Relaxed surfaces of Ta (Pnma)

Miller indices refer to the conventional cell with roughly a = 16.3 Å, b = 4.7 Å, c = 2.9 Å. A slab's termination, or an adsorbate's site, needn't be the most stable one. Unless it was free, the lattice is the bulk crystal's, which may come from another functional.

A (311) slab (Ta60), relaxed in r2SCAN:
60
Lattice="5.4763 0 0 -0.982 17.8308 0 0 0 25.7299" pbc="T T F"
Ta 1.842 14.667 7.768
Ta 0.869 11.494 7.996
Ta -0.829 15.764 8.135
Ta 2.271 17.275 8.246
Ta -0.114 8.368 8.326
Ta 0.735 0.753 8.422
Ta 3.758 2.183 8.602
Ta 3.36 12.488 8.628
Ta 1.239 3.474 8.739
Ta 4.352 4.989 8.852
Ta 2.402 9.369 9.021
Ta 1.441 6.287 9.351
Ta 0.425 13.544 9.737
Ta -0.498 10.437 9.986
Ta 3.973 7.293 10.342
Ta 3.179 14.755 10.26
Ta 0.745 16.262 10.384
Ta 3.746 17.632 10.567
Ta 2.235 1.194 10.737
Ta 2.018 11.463 10.846
Ta 5.236 2.568 10.912
Ta 2.798 4.072 10.952
Ta 0.979 8.359 11.23
Ta 0.052 5.281 11.571
Ta 4.429 12.522 11.97
Ta 3.496 9.441 12.207
Ta 1.671 13.758 12.507
Ta 2.474 6.37 12.605
Ta -0.731 15.256 12.627
Ta 2.251 16.624 12.774
Ta 0.745 0.204 12.956
Ta 3.727 1.572 13.103
Ta 0.523 10.458 13.125
Ta 1.325 3.07 13.223
Ta 4.976 7.387 13.523
Ta 4.044 4.306 13.759
Ta 2.944 11.547 14.159
Ta 2.018 8.469 14.5
Ta 0.199 12.756 14.778
Ta 3.236 14.26 14.818
Ta 0.978 5.365 14.884
Ta 0.762 15.634 14.993
Ta 3.745 17.027 15.163
Ta 2.251 0.566 15.346
Ta 4.5 9.535 15.388
Ta 5.294 2.073 15.469
Ta 3.495 6.391 15.744
Ta 2.571 3.284 15.993
Ta 1.555 10.541 16.379
Ta 0.595 7.459 16.709
Ta 4.12 11.839 16.878
Ta 1.757 13.354 16.991
Ta 5.112 4.34 17.102
Ta -0.762 14.645 17.128
Ta 2.261 16.075 17.308
Ta 3.11 8.46 17.404
Ta -0.256 17.384 17.484
Ta 3.825 1.064 17.595
Ta 2.127 5.334 17.734
Ta 1.154 2.161 17.962

A (010) slab (Ta36), relaxed in r2SCAN:
36
Lattice="2.8643 0 0 0 16.2573 0 0 0 26.5689" pbc="T T F"
Ta 0.047 6.162 7.548
Ta 1.386 14.29 7.548
Ta 2.311 0.65 7.557
Ta 0.486 3.339 7.569
Ta 1.985 8.779 7.557
Ta 0.946 11.468 7.569
Ta 1.352 1.977 9.793
Ta 1.998 4.736 9.753
Ta 0.981 7.452 9.796
Ta 0.08 10.106 9.793
Ta 2.298 12.864 9.753
Ta 0.451 15.58 9.796
Ta 2.354 0.68 12.127
Ta 0.589 3.403 12.123
Ta 0.009 6.134 12.12
Ta 1.943 8.809 12.127
Ta 0.843 11.532 12.123
Ta 1.423 14.263 12.12
Ta 1.441 1.994 14.449
Ta 2.021 4.726 14.446
Ta 0.921 7.448 14.442
Ta 2.855 10.123 14.449
Ta 2.275 12.854 14.446
Ta 0.511 15.577 14.442
Ta 2.413 0.677 16.773
Ta 0.566 3.393 16.816
Ta 2.784 6.152 16.776
Ta 1.883 8.805 16.773
Ta 0.866 11.522 16.816
Ta 1.513 14.28 16.776
Ta 1.479 1.967 19.021
Ta 1.918 4.789 19
Ta 0.879 7.479 19.012
Ta 2.818 10.095 19.021
Ta 2.378 12.918 19
Ta 0.553 15.607 19.012

A (011) slab (Ta60), relaxed in r2SCAN:
60
Lattice="5.4763 0 0 0 16.2573 0 0 0 26.817" pbc="T T F"
Ta 2.79 3.359 7.655
Ta 0.051 4.77 7.655
Ta 5.231 2.049 8.086
Ta 2.493 6.079 8.086
Ta 2.247 0.72 8.447
Ta 4.985 7.409 8.447
Ta 1.993 8.793 8.814
Ta 4.731 15.593 8.814
Ta 4.506 10.033 9.117
Ta 1.767 14.353 9.117
Ta 1.398 11.564 9.645
Ta 4.136 12.822 9.645
Ta 1.291 3.387 9.937
Ta 4.029 4.742 9.937
Ta 3.727 1.976 10.426
Ta 0.989 6.153 10.426
Ta 0.743 0.656 10.79
Ta 3.481 7.473 10.79
Ta 0.502 8.822 11.157
Ta 3.24 15.564 11.157
Ta 2.988 10.136 11.506
Ta 0.25 14.249 11.506
Ta 5.416 11.526 12.019
Ta 2.678 12.86 12.019
Ta 5.253 3.398 12.366
Ta 2.515 4.731 12.366
Ta 2.2 1.982 12.849
Ta 4.939 6.147 12.849
Ta 4.711 0.681 13.225
Ta 1.973 7.448 13.225
Ta 4.486 8.81 13.592
Ta 1.748 15.576 13.592
Ta 1.52 10.111 13.968
Ta 4.258 14.275 13.968
Ta 3.943 11.526 14.451
Ta 1.205 12.86 14.451
Ta 3.78 3.398 14.798
Ta 1.042 4.731 14.798
Ta 0.732 2.008 15.311
Ta 3.471 6.121 15.311
Ta 3.218 0.694 15.66
Ta 0.48 7.435 15.66
Ta 2.977 8.784 16.027
Ta 0.239 15.602 16.027
Ta 5.47 10.104 16.391
Ta 2.731 14.282 16.391
Ta 2.43 11.516 16.88
Ta 5.168 12.87 16.88
Ta 2.322 3.435 17.172
Ta 5.06 4.694 17.172
Ta 4.691 1.905 17.7
Ta 1.953 6.224 17.7
Ta 1.727 0.664 18.003
Ta 4.465 7.464 18.003
Ta 1.473 8.849 18.37
Ta 4.211 15.537 18.37
Ta 3.965 10.178 18.731
Ta 1.227 14.208 18.731
Ta 0.931 11.488 19.162
Ta 3.669 12.898 19.162

A (710) slab (Ta60), relaxed in r2SCAN:
60
Lattice="2.8643 0 0 0 36.494 0 0 0 25.1377" pbc="T T F"
Ta 1.019 3.91 7.602
Ta 2.817 1.37 7.729
Ta 1.949 35.161 7.919
Ta 0.931 32.464 8.073
Ta 2.726 29.857 8.23
Ta 2.303 27.033 8.497
Ta 0.539 24.398 8.722
Ta 1.439 21.75 8.904
Ta 2.337 19.091 9.02
Ta 0.452 16.398 9.108
Ta 1.513 13.797 9.188
Ta 2.013 10.971 9.409
Ta 0.986 8.284 9.502
Ta 2.843 5.559 9.604
Ta 1.918 2.851 9.896
Ta 0.934 0.154 10.049
Ta 2.844 33.968 10.205
Ta 1.917 31.283 10.427
Ta 0.62 28.592 10.567
Ta 1.47 25.882 10.856
Ta 2.401 23.218 11.057
Ta 0.465 20.53 11.207
Ta 1.425 17.863 11.277
Ta 2.338 15.17 11.435
Ta 0.802 12.483 11.501
Ta 2.855 9.724 11.675
Ta 1.942 7.037 11.817
Ta 0.952 4.371 12.096
Ta 2.852 1.704 12.235
Ta 2.014 35.467 12.479
Ta 0.581 32.784 12.659
Ta 1.42 30.054 12.903
Ta 2.384 27.387 13.042
Ta 0.51 24.721 13.321
Ta 1.422 22.034 13.462
Ta 2.234 19.274 13.637
Ta 0.905 16.587 13.703
Ta 1.897 11.227 13.931
Ta 2.857 13.895 13.861
Ta 0.969 8.539 14.081
Ta 0.038 5.875 14.282
Ta 2.052 3.166 14.57
Ta 0.485 0.475 14.711
Ta 1.412 34.283 14.933
Ta 2.366 31.603 15.089
Ta 0.485 28.906 15.242
Ta 1.411 26.198 15.533
Ta 2.418 23.474 15.635
Ta 0.581 20.787 15.728
Ta 1.884 15.359 16.029
Ta 0.081 17.96 15.95
Ta 0.904 12.666 16.118
Ta 0.006 10.007 16.234
Ta 1.971 7.359 16.416
Ta 0.871 4.725 16.641
Ta 1.294 1.901 16.907
Ta 2.364 35.787 17.065
Ta 0.517 33.091 17.218
Ta 1.385 30.387 17.409
Ta 2.451 27.848 17.535

A (510) slab (Ta48), relaxed in r2SCAN:
48
Lattice="2.8643 0 0 0 28.442 0 0 0 25.3515" pbc="T T F"
Ta 1.915 4.264 7.548
Ta 0.037 6.808 7.763
Ta 0.895 9.482 7.999
Ta 2.034 12.121 8.237
Ta 1.554 14.938 8.45
Ta 0.473 17.523 8.725
Ta 2.342 20.17 8.985
Ta 1.419 22.824 9.185
Ta 0.51 25.49 9.325
Ta 0.062 2.588 9.501
Ta 2.259 28.161 9.461
Ta 0.964 5.24 9.875
Ta 1.912 7.937 10.105
Ta 2.839 10.602 10.357
Ta 0.813 13.322 10.549
Ta 2.35 15.995 10.864
Ta 1.444 18.674 11.096
Ta 0.46 21.318 11.33
Ta 2.373 24.011 11.48
Ta 1.445 26.709 11.623
Ta 0.606 0.995 11.733
Ta 2.06 3.656 12.042
Ta 2.862 6.4 12.258
Ta 0.936 9.063 12.556
Ta 1.928 11.719 12.795
Ta 0.002 14.382 13.093
Ta 0.805 17.126 13.309
Ta 2.258 19.788 13.619
Ta 1.419 22.516 13.729
Ta 0.491 25.213 13.871
Ta 2.404 27.906 14.021
Ta 1.42 2.108 14.256
Ta 0.514 4.788 14.487
Ta 2.051 7.461 14.802
Ta 0.025 10.18 14.994
Ta 0.952 12.845 15.247
Ta 1.9 15.542 15.476
Ta 2.803 18.195 15.85
Ta 0.606 21.063 15.89
Ta 2.354 23.734 16.027
Ta 1.446 26.4 16.166
Ta 0.522 0.612 16.366
Ta 2.391 3.259 16.626
Ta 1.31 5.844 16.901
Ta 0.83 8.661 17.114
Ta 1.97 11.301 17.353
Ta 2.828 13.974 17.589
Ta 0.949 16.518 17.803

A (301) slab (Ta60), relaxed in r2SCAN:
60
Lattice="4.6675 0 0 0 18.3885 0 0 0 27.2362" pbc="T T F"
Ta 3.501 16.254 7.607
Ta 3.501 0.748 7.977
Ta 1.167 14.61 8.232
Ta 3.501 3.487 8.262
Ta 3.501 12.934 8.298
Ta 1.167 11.357 8.53
Ta 3.501 9.678 8.768
Ta 1.167 17.332 8.841
Ta 1.167 7.989 8.977
Ta 3.501 6.341 9.131
Ta 1.167 1.78 9.269
Ta 1.167 4.61 9.583
Ta 3.501 15.088 10.007
Ta 3.501 18.004 10.361
Ta 1.167 13.243 10.634
Ta 3.501 11.611 10.73
Ta 3.501 2.424 10.757
Ta 1.167 9.984 10.938
Ta 3.501 8.307 11.167
Ta 1.167 6.708 11.446
Ta 1.167 15.94 11.423
Ta 3.501 5.095 11.588
Ta 1.167 0.382 11.833
Ta 1.167 3.293 12.174
Ta 3.501 13.787 12.541
Ta 3.501 16.676 12.869
Ta 3.501 10.258 13.225
Ta 1.167 11.904 13.154
Ta 3.501 1.096 13.271
Ta 1.167 8.673 13.478
Ta 3.501 7.038 13.758
Ta 1.167 5.453 14.011
Ta 1.167 14.616 13.965
Ta 3.501 3.808 14.082
Ta 1.167 17.424 14.368
Ta 1.167 1.924 14.695
Ta 3.501 12.419 15.062
Ta 3.501 15.33 15.403
Ta 1.167 10.617 15.649
Ta 3.501 9.004 15.79
Ta 3.501 18.16 15.813
Ta 1.167 7.404 16.069
Ta 3.501 5.728 16.298
Ta 1.167 4.101 16.507
Ta 1.167 13.288 16.48
Ta 3.501 2.468 16.602
Ta 1.167 16.096 16.875
Ta 1.167 0.623 17.229
Ta 3.501 11.102 17.653
Ta 3.501 13.931 17.967
Ta 1.167 9.371 18.105
Ta 3.501 7.722 18.259
Ta 3.501 16.768 18.395
Ta 1.167 6.034 18.469
Ta 3.501 4.355 18.707
Ta 1.167 2.778 18.938
Ta 3.501 1.102 19.005
Ta 1.167 12.224 18.974
Ta 1.167 14.963 19.259
Ta 1.167 17.846 19.629

A (211) slab (Ta60), relaxed in r2SCAN:
60
Lattice="5.4763 0 0 -2.4801 16.9746 0 0 0 26.5108" pbc="T T F"
Ta 1.362 8.467 7.682
Ta 3.93 9.522 8.296
Ta 1.874 13.993 8.543
Ta 0.369 5.249 8.605
Ta 2.237 1.008 8.681
Ta -0.236 2.446 8.694
Ta 2.717 3.758 8.665
Ta 2.28 16.645 8.673
Ta -0.78 15.164 8.75
Ta 2.967 6.64 8.889
Ta 1.017 10.808 8.943
Ta 3.494 11.915 9.644
Ta -0.01 7.745 9.798
Ta 2.47 8.943 10.518
Ta 0.451 13.142 10.624
Ta 4.283 4.603 10.786
Ta 0.755 0.337 10.932
Ta 3.729 1.736 10.933
Ta 1.25 3.123 10.938
Ta 0.761 15.93 10.923
Ta 3.203 14.434 10.967
Ta 1.556 5.888 11.227
Ta -0.5 10.143 11.266
Ta 2.028 11.259 12.033
Ta 3.974 7.098 12.139
Ta 0.998 8.238 12.894
Ta -1.036 12.463 12.964
Ta -0.258 2.426 13.242
Ta 2.805 3.948 13.173
Ta 2.241 1.059 13.259
Ta 1.689 13.729 13.338
Ta -0.724 15.251 13.268
Ta 2.253 16.618 13.252
Ta 0.054 5.214 13.547
Ta 3.496 9.439 13.617
Ta 0.52 10.579 14.372
Ta 2.467 6.418 14.477
Ta -0.482 7.534 15.245
Ta 2.938 11.789 15.284
Ta 1.291 3.243 15.544
Ta 0.743 0.365 15.578
Ta 3.734 1.747 15.588
Ta 3.244 14.553 15.573
Ta 0.766 15.941 15.578
Ta 0.211 13.074 15.725
Ta 4.043 4.535 15.887
Ta 2.025 8.734 15.993
Ta -0.972 9.932 16.713
Ta 1 5.762 16.866
Ta 3.478 6.868 17.568
Ta 1.527 11.037 17.621
Ta 2.215 1.032 17.838
Ta -0.202 2.513 17.76
Ta 1.778 13.919 17.845
Ta -0.746 15.231 17.817
Ta 2.258 16.669 17.83
Ta -1.351 12.428 17.905
Ta 2.62 3.684 17.968
Ta 0.564 8.155 18.215
Ta 3.132 9.209 18.829

A (710) slab (Ta60), relaxed in r2SCAN:
60
Lattice="2.8643 0 0 0 36.494 0 0 0 25.1209" pbc="T T F"
Ta 0.4 3.663 7.582
Ta 1.603 1.174 7.687
Ta 2.023 34.848 7.916
Ta 0.888 32.194 8.078
Ta 2.82 29.514 8.267
Ta 1.917 26.829 8.455
Ta 0.951 24.152 8.641
Ta 2.765 21.569 8.779
Ta 2.308 18.763 9.009
Ta 0.526 16.085 9.145
Ta 1.407 13.394 9.299
Ta 2.302 10.71 9.407
Ta 0.399 8.019 9.476
Ta 1.545 5.321 9.557
Ta 2.388 2.607 9.922
Ta 0.832 36.397 10.02
Ta 2.831 33.682 10.234
Ta 1.871 31.007 10.395
Ta 0.919 28.305 10.591
Ta 2.841 25.645 10.779
Ta 1.945 22.978 11.015
Ta 0.65 20.297 11.106
Ta 1.474 17.553 11.293
Ta 2.377 14.853 11.437
Ta 0.441 12.15 11.582
Ta 1.4 9.469 11.657
Ta 2.322 6.774 11.841
Ta 0.907 4.115 12.092
Ta 0.049 1.365 12.353
Ta 1.948 35.168 12.47
Ta 0.916 32.526 12.651
Ta 2.816 29.835 12.768
Ta 1.957 27.084 13.028
Ta 0.542 24.426 13.28
Ta 2.423 19.05 13.539
Ta 1.464 21.731 13.464
Ta 0.487 16.347 13.684
Ta 1.39 13.647 13.828
Ta 2.215 10.903 14.015
Ta 0.919 8.222 14.106
Ta 0.024 5.554 14.342
Ta 1.945 2.895 14.53
Ta 0.993 0.193 14.726
Ta 0.033 34.012 14.887
Ta 2.032 31.297 15.101
Ta 0.477 28.593 15.198
Ta 2.465 23.181 15.645
Ta 1.319 25.879 15.564
Ta 0.562 20.489 15.714
Ta 1.457 17.806 15.822
Ta 2.338 15.115 15.976
Ta 0.556 12.437 16.112
Ta 0.099 9.631 16.342
Ta 1.913 7.048 16.48
Ta 0.947 4.371 16.666
Ta 0.044 1.686 16.854
Ta 1.976 35.5 17.043
Ta 0.842 32.846 17.205
Ta 1.261 30.026 17.434
Ta 2.464 27.537 17.539

A (130) slab (Ta84), relaxed in r2SCAN:
84
Lattice="2.8643 0 0 0 48.9947 0 0 0 25.6139" pbc="T T F"
Ta 0.349 3.166 7.696
Ta 2.74 26.278 7.751
Ta 2.207 0.597 7.882
Ta 0.894 23.735 7.939
Ta 1.29 46.962 8.122
Ta 1.894 21.07 8.185
Ta 1.571 18.225 8.411
Ta 0.899 44.132 8.369
Ta 1.959 41.462 8.614
Ta 0.639 15.615 8.66
Ta 2.459 12.95 8.944
Ta 0.018 38.858 8.872
Ta 0.008 10.16 9.215
Ta 0.498 36.085 9.166
Ta 0.893 7.556 9.434
Ta 2.314 33.41 9.381
Ta 1.476 30.809 9.539
Ta 1.981 4.831 9.619
Ta 0.935 27.973 9.709
Ta 1.263 2.12 10.005
Ta 1.874 25.274 10.073
Ta 0.348 48.458 10.247
Ta 2.795 22.61 10.279
Ta 2.229 45.731 10.427
Ta 0.62 19.865 10.473
Ta 0.048 43.001 10.714
Ta 2.5 17.158 10.77
Ta 1.602 14.511 11.018
Ta 0.954 40.361 10.98
Ta 1.984 37.652 11.224
Ta 0.922 11.775 11.279
Ta 1.364 34.919 11.501
Ta 1.922 9.079 11.58
Ta 0.487 32.256 11.698
Ta 2.815 6.471 11.821
Ta 2.305 29.538 11.856
Ta 0.483 3.762 12.14
Ta 0.012 26.823 12.198
Ta 2.235 1.036 12.417
Ta 0.928 24.143 12.468
Ta 2.052 21.417 12.72
Ta 1.322 47.363 12.663
Ta 0.812 44.651 12.893
Ta 1.542 18.705 12.951
Ta 1.937 41.924 13.146
Ta 0.629 16.036 13.196
Ta 2.852 39.244 13.416
Ta 2.381 13.311 13.473
Ta 0.049 10.601 13.793
Ta 0.56 36.529 13.758
Ta 2.377 33.811 13.916
Ta 0.942 7.993 14.033
Ta 1.501 31.148 14.113
Ta 1.943 5.298 14.335
Ta 0.88 28.415 14.39
Ta 1.262 2.562 14.596
Ta 1.91 25.707 14.634
Ta 0.365 48.91 14.844
Ta 2.816 23.066 14.9
Ta 2.245 46.202 15.14
Ta 0.635 20.336 15.186
Ta 0.07 43.457 15.334
Ta 2.517 17.61 15.367
Ta 0.991 40.793 15.541
Ta 1.602 14.953 15.609
Ta 1.929 38.095 15.905
Ta 0.884 12.242 15.995
Ta 1.389 35.258 16.074
Ta 1.971 9.517 16.18
Ta 0.55 32.657 16.233
Ta 2.856 6.913 16.399
Ta 2.366 29.982 16.448
Ta 0.405 4.122 16.67
Ta 2.846 27.209 16.742
Ta 2.225 1.457 16.954
Ta 0.906 24.605 17
Ta 1.965 21.935 17.244
Ta 1.293 47.843 17.203
Ta 0.971 44.997 17.429
Ta 1.574 19.105 17.491
Ta 0.657 16.475 17.732
Ta 1.97 42.333 17.675
Ta 2.515 13.906 17.918
Ta 0.124 39.79 17.863

A (410) slab (Ta48), relaxed in r2SCAN:
48
Lattice="2.8643 0 0 0 24.7563 0 0 0 26.6516" pbc="T T F"
Ta 1.901 5.026 7.641
Ta 2.396 17.404 7.641
Ta 0.027 7.528 8.115
Ta 1.405 19.906 8.115
Ta 0.929 10.14 8.588
Ta 0.503 22.518 8.588
Ta 2.209 0.358 9.018
Ta 2.088 12.736 9.018
Ta 0.053 3.172 9.411
Ta 1.379 15.55 9.411
Ta 0.96 5.769 10.065
Ta 0.472 18.147 10.065
Ta 1.921 8.417 10.563
Ta 2.376 20.795 10.563
Ta 0.003 11.054 11.043
Ta 1.43 23.432 11.043
Ta 0.577 1.354 11.452
Ta 0.855 13.732 11.452
Ta 2.046 3.978 12.051
Ta 2.25 16.356 12.051
Ta 2.841 6.673 12.566
Ta 1.455 19.051 12.566
Ta 0.946 9.291 13.098
Ta 0.486 21.669 13.098
Ta 1.918 11.945 13.554
Ta 2.378 24.323 13.554
Ta 1.409 2.185 14.086
Ta 0.023 14.563 14.086
Ta 0.614 4.88 14.6
Ta 0.818 17.258 14.6
Ta 2.009 7.504 15.199
Ta 2.288 19.882 15.199
Ta 2.862 10.182 15.608
Ta 1.435 22.56 15.608
Ta 0.488 0.441 16.089
Ta 0.944 12.819 16.089
Ta 2.392 3.089 16.587
Ta 1.904 15.467 16.587
Ta 1.485 5.686 17.241
Ta 2.811 18.064 17.241
Ta 0.777 8.5 17.634
Ta 0.655 20.878 17.634
Ta 1.936 11.096 18.064
Ta 2.361 23.474 18.064
Ta 1.459 1.33 18.537
Ta 2.837 13.708 18.537
Ta 0.468 3.832 19.01
Ta 0.964 16.21 19.01

A (601) slab (Ta72), relaxed in r2SCAN:
72
Lattice="4.6675 0 0 0 23.6569 0 0 0 26.4887" pbc="T T F"
Ta 1.167 15.426 7.623
Ta 3.501 17.138 7.64
Ta 3.501 12.818 7.939
Ta 1.167 18.657 7.987
Ta 1.167 10.609 8.282
Ta 3.501 20.385 8.337
Ta 3.501 8.216 8.585
Ta 1.167 22.022 8.597
Ta 3.501 23.567 8.874
Ta 1.167 5.763 8.957
Ta 1.167 1.507 9.28
Ta 3.501 3.43 9.27
Ta 1.167 13.132 9.39
Ta 3.501 15.092 9.462
Ta 3.501 10.701 9.699
Ta 1.167 16.676 9.925
Ta 1.167 8.379 9.987
Ta 3.501 18.29 10.164
Ta 3.501 6.062 10.335
Ta 1.167 19.953 10.466
Ta 1.167 3.789 10.798
Ta 3.501 21.582 10.803
Ta 3.501 1.411 11.163
Ta 1.167 23.145 11.205
Ta 1.167 11.014 11.308
Ta 3.501 12.984 11.334
Ta 3.501 8.596 11.605
Ta 1.167 14.564 11.848
Ta 1.167 6.328 11.981
Ta 3.501 16.195 12.141
Ta 3.501 4.034 12.392
Ta 1.167 17.9 12.431
Ta 3.501 19.491 12.721
Ta 1.167 1.759 12.819
Ta 1.167 21.072 13.167
Ta 3.501 23.036 13.206
Ta 1.167 8.944 13.282
Ta 3.501 10.908 13.321
Ta 3.501 6.564 13.669
Ta 1.167 12.489 13.767
Ta 1.167 4.289 14.097
Ta 3.501 14.081 14.057
Ta 1.167 15.785 14.348
Ta 3.501 1.995 14.507
Ta 3.501 17.416 14.641
Ta 1.167 23.384 14.883
Ta 1.167 18.997 15.154
Ta 3.501 20.966 15.181
Ta 1.167 6.913 15.326
Ta 3.501 8.836 15.283
Ta 3.501 4.535 15.691
Ta 1.167 10.398 15.686
Ta 3.501 12.027 16.023
Ta 1.167 2.262 16.153
Ta 1.167 13.69 16.324
Ta 3.501 23.601 16.502
Ta 3.501 15.304 16.563
Ta 1.167 21.279 16.79
Ta 1.167 16.888 17.027
Ta 3.501 18.848 17.098
Ta 1.167 4.894 17.219
Ta 3.501 6.816 17.209
Ta 3.501 2.56 17.532
Ta 1.167 8.413 17.615
Ta 1.167 0.107 17.904
Ta 3.501 9.958 17.892
Ta 1.167 11.595 18.152
Ta 3.501 21.371 18.207
Ta 3.501 13.323 18.501
Ta 1.167 19.163 18.549
Ta 1.167 14.842 18.849
Ta 3.501 16.554 18.866

A (120) slab (Ta60), relaxed in r2SCAN:
60
Lattice="2.8643 0 0 0 32.8479 0 0 0 26.2602" pbc="T T F"
Ta 1.023 11.172 7.69
Ta 2.704 26.205 7.874
Ta 2.03 8.604 8.005
Ta 0.868 23.682 8.176
Ta 0.086 5.985 8.349
Ta 1.867 21.037 8.541
Ta 0.501 3.176 8.717
Ta 1.483 18.226 8.869
Ta 2.297 0.515 9.069
Ta 0.573 15.622 9.169
Ta 1.427 30.783 9.395
Ta 2.278 12.923 9.498
Ta 0.897 27.983 9.75
Ta 0.107 10.223 10.047
Ta 1.842 25.316 10.247
Ta 1.024 7.574 10.408
Ta 2.763 22.671 10.574
Ta 2.011 4.858 10.704
Ta 0.548 19.929 10.879
Ta 1.343 2.135 11.102
Ta 2.419 17.227 11.259
Ta 0.445 32.342 11.469
Ta 1.508 14.631 11.619
Ta 2.249 29.651 11.819
Ta 0.898 11.944 12.112
Ta 2.846 26.97 12.302
Ta 1.982 9.248 12.522
Ta 0.892 24.301 12.692
Ta 0.039 6.594 12.87
Ta 2.002 21.579 13.057
Ta 0.57 3.886 13.203
Ta 1.472 18.871 13.39
Ta 2.324 1.164 13.568
Ta 0.55 16.217 13.739
Ta 1.413 31.343 13.958
Ta 2.33 13.521 14.149
Ta 0.817 28.662 14.441
Ta 0.076 10.834 14.641
Ta 1.877 25.97 14.791
Ta 0.987 8.238 15.001
Ta 2.775 23.33 15.158
Ta 1.981 5.536 15.382
Ta 0.579 20.607 15.556
Ta 1.33 2.794 15.686
Ta 2.456 17.891 15.852
Ta 0.41 0.149 16.014
Ta 1.539 15.242 16.214
Ta 2.329 30.33 16.511
Ta 0.846 12.542 16.762
Ta 2.86 27.53 16.865
Ta 2.006 9.843 17.092
Ta 0.865 24.95 17.192
Ta 0.051 7.238 17.391
Ta 1.933 22.289 17.543
Ta 0.435 4.428 17.719
Ta 1.518 19.48 17.911
Ta 2.3 1.783 18.084
Ta 0.598 16.861 18.255
Ta 1.271 32.107 18.386
Ta 2.455 14.293 18.57

A (321) slab (Ta72), relaxed in r2SCAN:
72
Lattice="7.3894 0 0 -0.7277 17.1394 0 0 0 24.9763" pbc="T T F"
Ta 0.396 14.759 7.755
Ta 1.873 0.369 7.882
Ta 2.77 2.992 8.124
Ta 5.964 11.564 8.158
Ta 2.835 13.242 8.151
Ta 1.422 10.208 8.345
Ta 3.284 15.86 8.438
Ta 4.438 8.706 8.471
Ta -0.038 7.256 8.603
Ta 4.844 1.377 8.723
Ta 2.983 5.782 8.688
Ta 5.56 4.129 8.904
Ta 5.428 14.026 9.192
Ta 6.296 16.801 9.378
Ta 0.364 2.388 9.593
Ta 3.712 11.059 9.637
Ta 0.657 12.556 9.659
Ta 6.645 9.574 9.861
Ta 2.203 8.108 9.957
Ta 0.72 5.139 10.129
Ta 5.146 6.621 10.122
Ta 1.135 15.286 10.197
Ta 2.602 0.834 10.439
Ta 3.427 3.603 10.614
Ta 3.236 13.521 10.96
Ta 4.092 16.313 11.125
Ta 5.837 11.919 11.336
Ta 5.57 1.862 11.36
Ta 1.522 10.447 11.376
Ta 4.432 9.02 11.525
Ta -0.007 7.512 11.662
Ta 2.906 6.113 11.821
Ta 5.982 4.591 11.878
Ta 6.291 14.665 11.894
Ta 0.361 0.265 12.142
Ta 1.206 3.078 12.309
Ta 1.015 12.916 12.667
Ta 1.86 15.728 12.834
Ta 3.319 1.329 13.083
Ta 3.628 11.402 13.098
Ta 6.704 9.881 13.155
Ta 2.228 8.481 13.314
Ta 5.178 6.973 13.451
Ta 3.773 4.075 13.641
Ta 0.698 5.546 13.6
Ta 4.04 14.132 13.616
Ta 4.79 16.82 13.852
Ta 6.374 2.473 14.016
Ta 6.183 12.391 14.362
Ta -0.382 15.159 14.537
Ta 1.085 0.707 14.779
Ta 1.501 10.854 14.847
Ta 4.464 9.373 14.854
Ta 0.017 7.886 15.019
Ta 2.965 6.42 15.116
Ta 1.563 3.438 15.317
Ta 5.898 4.935 15.339
Ta 1.856 13.605 15.383
Ta 2.586 16.332 15.598
Ta 4.182 1.968 15.784
Ta 4.05 11.864 16.072
Ta 6.627 10.211 16.288
Ta 4.766 14.616 16.254
Ta 2.258 8.737 16.373
Ta 6.326 0.133 16.539
Ta 5.172 7.287 16.506
Ta 0.798 5.786 16.631
Ta 6.775 2.752 16.825
Ta 3.646 4.429 16.818
Ta -0.55 13.001 16.852
Ta 0.348 15.625 17.094
Ta 1.824 1.234 17.221
